Relaxed structures from a DFT study of SiI3OC(CH3)(CHC(CH3)(O)) adsorbed on Si-terminated NiSi2(111)

They can include metastable forms and reference structures, such as a clean host or a free molecule. Learned potentials proposed many of the starting structures, and made any amorphous part.

A slab (C5H7I3Ni48O2Si97), relaxed in rev-vdW-DF2 with the first 72 atoms held:
162
Lattice="13.3188 0 0 -6.6594 11.5344 0 0 0 30" pbc="T T F"
Si 2.22 0 6
Si 8.879 0 6
Si -1.11 1.922 6
Si 5.549 1.922 6
Si 2.22 3.845 6
Si 8.879 3.845 6
Si -1.11 5.767 6
Si 5.55 5.767 6
Si -4.44 7.69 6
Si 2.22 7.69 6
Si -1.11 9.612 6
Si 5.55 9.612 6
Ni 4.44 0 6.785
Ni 11.099 0 6.785
Ni 1.11 1.922 6.785
Ni 7.769 1.922 6.785
Ni -2.22 3.845 6.785
Ni 4.44 3.845 6.785
Ni 1.11 5.767 6.785
Ni 7.769 5.767 6.785
Ni -2.22 7.69 6.785
Ni 4.44 7.69 6.785
Ni -5.549 9.612 6.785
Ni 1.11 9.612 6.785
Si 0 0 7.57
Si 6.659 0 7.57
Si 3.33 1.922 7.57
Si 9.989 1.922 7.57
Si 0 3.845 7.57
Si 6.659 3.845 7.57
Si -3.33 5.767 7.57
Si 3.33 5.767 7.57
Si 0 7.69 7.57
Si 6.659 7.69 7.57
Si -3.33 9.612 7.57
Si 3.33 9.612 7.57
Si 4.44 0 9.139
Si 11.099 0 9.139
Si 1.11 1.922 9.139
Si 7.769 1.922 9.139
Si -2.22 3.845 9.139
Si 4.44 3.845 9.139
Si 1.11 5.767 9.139
Si 7.769 5.767 9.139
Si -2.22 7.69 9.139
Si 4.44 7.69 9.139
Si -5.549 9.612 9.139
Si 1.11 9.612 9.139
Ni 0 0 9.924
Ni 6.659 0 9.924
Ni 3.33 1.922 9.924
Ni 9.989 1.922 9.924
Ni 0 3.845 9.924
Ni 6.659 3.845 9.924
Ni -3.33 5.767 9.924
Ni 3.33 5.767 9.924
Ni 0 7.69 9.924
Ni 6.659 7.69 9.924
Ni -3.33 9.612 9.924
Ni 3.33 9.612 9.924
Si 2.22 0 10.709
Si 8.879 0 10.709
Si -1.11 1.922 10.709
Si 5.549 1.922 10.709
Si 2.22 3.845 10.709
Si 8.879 3.845 10.709
Si -1.11 5.767 10.709
Si 5.55 5.767 10.709
Si -4.44 7.69 10.709
Si 2.22 7.69 10.709
Si -1.11 9.612 10.709
Si 5.55 9.612 10.709
Si 0.007 0.013 12.273
Si 6.665 0.018 12.283
Si 3.342 1.923 12.275
Si 9.999 1.941 12.274
Si 0.007 3.852 12.281
Si 6.666 3.857 12.276
Si -3.33 5.778 12.277
Si 3.34 5.774 12.284
Si 0.002 7.702 12.281
Si 6.668 7.701 12.282
Si -3.323 9.62 12.277
Si 3.337 9.627 12.28
Ni 2.236 3.836 13.049
Ni 2.222 0.002 13.064
Ni 8.891 0.024 13.056
Ni -1.104 1.928 13.072
Ni 5.555 1.943 13.08
Ni 8.88 3.853 13.071
Ni -1.116 5.776 13.051
Ni 5.561 5.773 13.066
Ni -4.431 7.7 13.076
Ni 2.225 7.702 13.06
Ni -1.109 9.626 13.06
Ni 5.558 9.629 13.063
Si 1.114 5.764 13.796
Si 4.445 7.694 13.839
Si 1.114 9.626 13.825
Si 4.442 0.008 13.856
Si 11.103 0.007 13.866
Si 1.119 1.923 13.853
Si 7.772 1.931 13.867
Si -2.22 3.853 13.855
Si 4.439 3.861 13.885
Si 7.773 5.773 13.865
Si -2.207 7.698 13.864
Si -5.546 9.617 13.863
Si 2.232 0.002 15.445
Si 8.891 0.025 15.435
Si 2.224 3.836 15.444
Si -1.115 5.768 15.449
Si 5.556 9.623 15.443
Si -1.101 1.933 15.451
Si 5.546 1.955 15.466
Si 8.881 3.859 15.453
Si 5.568 5.779 15.466
Si -4.411 7.701 15.46
Si 2.22 7.695 15.468
Si -1.101 9.629 15.465
Ni 1.104 5.747 16.05
Ni 4.446 7.698 16.13
Ni 1.124 9.643 16.105
Ni 4.442 0.026 16.16
Ni 11.105 0.007 16.183
Ni 1.118 1.913 16.162
Ni 7.768 1.941 16.181
Ni 11.095 3.844 16.163
Ni 4.429 3.889 16.205
Ni 7.791 5.782 16.178
Ni -2.182 7.702 16.168
Ni -5.538 9.615 16.173
Si 0.011 0.003 16.891
Si 9.994 1.934 16.895
Si 3.334 1.95 16.913
Si 0.021 3.865 16.885
Si 6.654 3.87 16.924
Si -3.3 5.789 16.91
Si 0.085 7.688 16.947
Si 6.654 7.7 16.891
Si -3.303 9.617 16.913
Si 3.316 9.598 16.902
Si 0.016 11.53 16.894
Si 3.276 5.811 16.98
O 2.97 5.989 18.641
C 0.351 7.663 18.924
H -1.206 6.144 19.126
H 0.473 5.535 19.236
C 2.881 7.19 19.311
H 4.98 7.622 19.312
O -0.461 8.814 19.321
C 1.758 7.945 19.371
C -0.195 6.363 19.506
H 1.86 8.885 19.919
C 4.141 7.55 20.027
I 5.036 0.124 20.439
I -3.595 8.161 20.52
H -0.231 6.422 20.605
H 4.048 8.5 20.568
Si -1.367 9.223 20.609
H 4.395 6.75 20.741
I -0.288 8.675 22.758

A slab (C5H7I3Ni48O2Si97), relaxed in rev-vdW-DF2 with the first 72 atoms held:
162
Lattice="13.3188 0 0 -6.6594 11.5344 0 0 0 30" pbc="T T F"
Si 2.22 0 6
Si 8.879 0 6
Si -1.11 1.922 6
Si 5.549 1.922 6
Si 2.22 3.845 6
Si 8.879 3.845 6
Si -1.11 5.767 6
Si 5.55 5.767 6
Si -4.44 7.69 6
Si 2.22 7.69 6
Si -1.11 9.612 6
Si 5.55 9.612 6
Ni 4.44 0 6.785
Ni 11.099 0 6.785
Ni 1.11 1.922 6.785
Ni 7.769 1.922 6.785
Ni -2.22 3.845 6.785
Ni 4.44 3.845 6.785
Ni 1.11 5.767 6.785
Ni 7.769 5.767 6.785
Ni -2.22 7.69 6.785
Ni 4.44 7.69 6.785
Ni -5.549 9.612 6.785
Ni 1.11 9.612 6.785
Si 0 0 7.57
Si 6.659 0 7.57
Si 3.33 1.922 7.57
Si 9.989 1.922 7.57
Si 0 3.845 7.57
Si 6.659 3.845 7.57
Si -3.33 5.767 7.57
Si 3.33 5.767 7.57
Si 0 7.69 7.57
Si 6.659 7.69 7.57
Si -3.33 9.612 7.57
Si 3.33 9.612 7.57
Si 4.44 0 9.139
Si 11.099 0 9.139
Si 1.11 1.922 9.139
Si 7.769 1.922 9.139
Si -2.22 3.845 9.139
Si 4.44 3.845 9.139
Si 1.11 5.767 9.139
Si 7.769 5.767 9.139
Si -2.22 7.69 9.139
Si 4.44 7.69 9.139
Si -5.549 9.612 9.139
Si 1.11 9.612 9.139
Ni 0 0 9.924
Ni 6.659 0 9.924
Ni 3.33 1.922 9.924
Ni 9.989 1.922 9.924
Ni 0 3.845 9.924
Ni 6.659 3.845 9.924
Ni -3.33 5.767 9.924
Ni 3.33 5.767 9.924
Ni 0 7.69 9.924
Ni 6.659 7.69 9.924
Ni -3.33 9.612 9.924
Ni 3.33 9.612 9.924
Si 2.22 0 10.709
Si 8.879 0 10.709
Si -1.11 1.922 10.709
Si 5.549 1.922 10.709
Si 2.22 3.845 10.709
Si 8.879 3.845 10.709
Si -1.11 5.767 10.709
Si 5.55 5.767 10.709
Si -4.44 7.69 10.709
Si 2.22 7.69 10.709
Si -1.11 9.612 10.709
Si 5.55 9.612 10.709
Si 0.005 0.008 12.276
Si 6.668 0.014 12.28
Si 3.335 1.939 12.284
Si 9.997 1.936 12.275
Si 0.01 3.846 12.274
Si 6.67 3.863 12.273
Si -3.324 5.776 12.283
Si 3.335 5.779 12.275
Si 0.009 7.697 12.283
Si 6.659 7.699 12.275
Si -3.328 9.625 12.281
Si 3.337 9.623 12.281
Ni 2.218 0.012 13.058
Ni 8.89 0.016 13.065
Ni -1.107 1.924 13.068
Ni 5.563 1.946 13.054
Ni 2.222 3.865 13.077
Ni 8.885 3.851 13.074
Ni -1.096 5.76 13.05
Ni 5.551 5.775 13.068
Ni 2.23 7.694 13.065
Ni 8.871 7.701 13.055
Ni -1.105 9.624 13.058
Ni 5.558 9.62 13.074
Si 4.442 0.014 13.822
Si -2.216 7.688 13.799
Si 1.115 9.616 13.838
Si 11.104 0.004 13.864
Si 1.114 1.93 13.861
Si 7.774 1.929 13.866
Si -2.211 3.846 13.856
Si 4.441 3.853 13.859
Si 1.108 5.784 13.885
Si 7.768 5.775 13.855
Si 4.442 7.695 13.862
Si -5.539 9.621 13.869
Si 8.887 0.012 15.444
Si 5.565 1.946 15.433
Si -1.107 5.758 15.447
Si 5.552 5.779 15.449
Si 2.228 0.012 15.46
Si -1.096 1.926 15.45
Si 2.212 3.881 15.462
Si 8.888 3.854 15.456
Si 2.235 7.701 15.464
Si 8.874 7.692 15.455
Si -1.109 9.617 15.466
Si 5.574 9.619 15.455
Ni 4.452 0.03 16.101
Ni -2.225 7.671 16.054
Ni 1.116 9.621 16.129
Ni 11.114 0.002 16.177
Ni 1.117 1.946 16.171
Ni 7.775 1.929 16.186
Ni -2.209 3.835 16.167
Ni 4.436 3.863 16.169
Ni 1.096 5.812 16.207
Ni 7.765 5.767 16.164
Ni 4.46 7.701 16.174
Ni -5.516 9.625 16.179
Si 0.028 0.003 16.909
Si 3.345 1.92 16.875
Si 9.999 1.924 16.895
Si 0.007 3.871 16.921
Si 6.658 3.856 16.899
Si -3.309 5.788 16.887
Si 3.324 5.787 16.92
Si 6.684 7.708 16.908
Si 3.324 9.62 16.887
Si -0.019 11.52 16.902
Si -0.053 7.736 16.982
Si -3.244 9.611 16.951
O -0.353 7.925 18.646
C -2.974 9.581 18.929
H -4.519 8.064 19.158
H -2.838 7.449 19.256
C -0.444 9.129 19.305
H 1.654 9.567 19.296
O -3.871 10.663 19.332
C -1.57 9.882 19.363
C -3.503 8.28 19.525
H -1.446 10.831 19.892
C 0.817 9.504 20.013
I 3.927 2.18 20.324
H 0.721 10.463 20.54
Si 2.58 0.116 20.602
I 0.199 0.715 20.554
H -3.53 8.36 20.622
H 1.074 8.717 20.74
I -3.488 10.655 22.775

A slab (C5H7I3Ni48O2Si97), relaxed in rev-vdW-DF2 with the first 72 atoms held:
162
Lattice="13.3188 0 0 -6.6594 11.5344 0 0 0 30" pbc="T T F"
Si 2.22 0 6
Si 8.879 0 6
Si -1.11 1.922 6
Si 5.549 1.922 6
Si 2.22 3.845 6
Si 8.879 3.845 6
Si -1.11 5.767 6
Si 5.55 5.767 6
Si -4.44 7.69 6
Si 2.22 7.69 6
Si -1.11 9.612 6
Si 5.55 9.612 6
Ni 4.44 0 6.785
Ni 11.099 0 6.785
Ni 1.11 1.922 6.785
Ni 7.769 1.922 6.785
Ni -2.22 3.845 6.785
Ni 4.44 3.845 6.785
Ni 1.11 5.767 6.785
Ni 7.769 5.767 6.785
Ni -2.22 7.69 6.785
Ni 4.44 7.69 6.785
Ni -5.549 9.612 6.785
Ni 1.11 9.612 6.785
Si 0 0 7.57
Si 6.659 0 7.57
Si 3.33 1.922 7.57
Si 9.989 1.922 7.57
Si 0 3.845 7.57
Si 6.659 3.845 7.57
Si -3.33 5.767 7.57
Si 3.33 5.767 7.57
Si 0 7.69 7.57
Si 6.659 7.69 7.57
Si -3.33 9.612 7.57
Si 3.33 9.612 7.57
Si 4.44 0 9.139
Si 11.099 0 9.139
Si 1.11 1.922 9.139
Si 7.769 1.922 9.139
Si -2.22 3.845 9.139
Si 4.44 3.845 9.139
Si 1.11 5.767 9.139
Si 7.769 5.767 9.139
Si -2.22 7.69 9.139
Si 4.44 7.69 9.139
Si -5.549 9.612 9.139
Si 1.11 9.612 9.139
Ni 0 0 9.924
Ni 6.659 0 9.924
Ni 3.33 1.922 9.924
Ni 9.989 1.922 9.924
Ni 0 3.845 9.924
Ni 6.659 3.845 9.924
Ni -3.33 5.767 9.924
Ni 3.33 5.767 9.924
Ni 0 7.69 9.924
Ni 6.659 7.69 9.924
Ni -3.33 9.612 9.924
Ni 3.33 9.612 9.924
Si 2.22 0 10.709
Si 8.879 0 10.709
Si -1.11 1.922 10.709
Si 5.549 1.922 10.709
Si 2.22 3.845 10.709
Si 8.879 3.845 10.709
Si -1.11 5.767 10.709
Si 5.55 5.767 10.709
Si -4.44 7.69 10.709
Si 2.22 7.69 10.709
Si -1.11 9.612 10.709
Si 5.55 9.612 10.709
Si 0.004 0.012 12.281
Si 6.662 0.013 12.277
Si 3.339 1.94 12.277
Si 9.996 1.932 12.272
Si 0.012 3.85 12.273
Si 6.665 3.853 12.282
Si -3.321 5.776 12.28
Si 3.338 5.777 12.276
Si 0.013 7.699 12.283
Si 6.66 7.698 12.284
Si -3.319 9.625 12.281
Si 3.325 9.624 12.275
Ni 2.232 0.02 13.048
Ni 5.535 9.622 13.048
Ni 8.879 0.017 13.063
Ni -1.108 1.934 13.069
Ni 5.554 1.929 13.075
Ni 8.89 3.847 13.064
Ni 2.227 3.859 13.071
Ni -1.095 5.765 13.057
Ni 5.549 5.773 13.068
Ni -4.432 7.699 13.062
Ni 2.236 7.694 13.078
Ni -1.099 9.623 13.06
Si 7.771 5.772 13.841
Si -2.21 7.692 13.828
Si -5.554 9.625 13.795
Si 11.095 0.004 13.852
Si 1.117 1.929 13.853
Si 7.77 1.93 13.862
Si 4.444 3.849 13.867
Si -2.216 3.85 13.865
Si 1.117 5.773 13.867
Si 4.454 7.694 13.885
Si 1.116 9.617 13.855
Si -2.219 11.533 13.862
Si 2.221 0.02 15.445
Si 8.874 0.01 15.445
Si -1.105 1.931 15.45
Si 8.886 3.852 15.444
Si -1.093 5.765 15.436
Si 5.537 9.632 15.442
Si 5.544 1.91 15.459
Si 2.232 3.857 15.454
Si 5.552 5.766 15.468
Si -4.435 7.705 15.471
Si 2.25 7.696 15.465
Si -1.1 9.615 15.466
Ni -5.566 9.645 16.048
Ni 7.775 5.775 16.133
Ni -2.199 7.681 16.11
Ni 11.087 0.018 16.16
Ni 1.112 1.944 16.162
Ni 7.764 1.93 16.174
Ni 4.442 3.837 16.181
Ni -2.216 3.855 16.181
Ni 1.129 5.779 16.18
Ni 4.484 7.698 16.206
Ni 1.131 9.617 16.158
Ni -2.232 11.513 16.165
Si 3.332 1.905 16.906
Si 9.986 1.931 16.892
Si 0.008 3.855 16.896
Si 6.671 3.865 16.892
Si -3.334 5.805 16.904
Si 3.357 5.779 16.925
Si -0.009 7.698 16.895
Si -3.376 9.56 16.949
Si 3.35 9.615 16.911
Si -6.654 11.525 16.88
Si -0.011 11.527 16.911
Si 6.727 7.733 16.981
O 7.033 7.893 18.644
C -3.537 9.337 18.926
H -4.093 11.441 19.128
H -5.45 10.278 19.232
H 7.453 5.338 19.312
C 8.12 7.374 19.313
O -2.136 9.478 19.325
C -3.986 7.975 19.373
C -4.401 10.452 19.505
H -3.222 7.422 19.924
C 7.808 6.1 20.027
I 0.918 9.13 20.441
I 5.468 1.009 20.513
H 8.68 5.709 20.567
Si -1.338 10.08 20.61
H -4.336 10.452 20.605
H 6.989 6.276 20.744
I -2.338 9.406 22.762
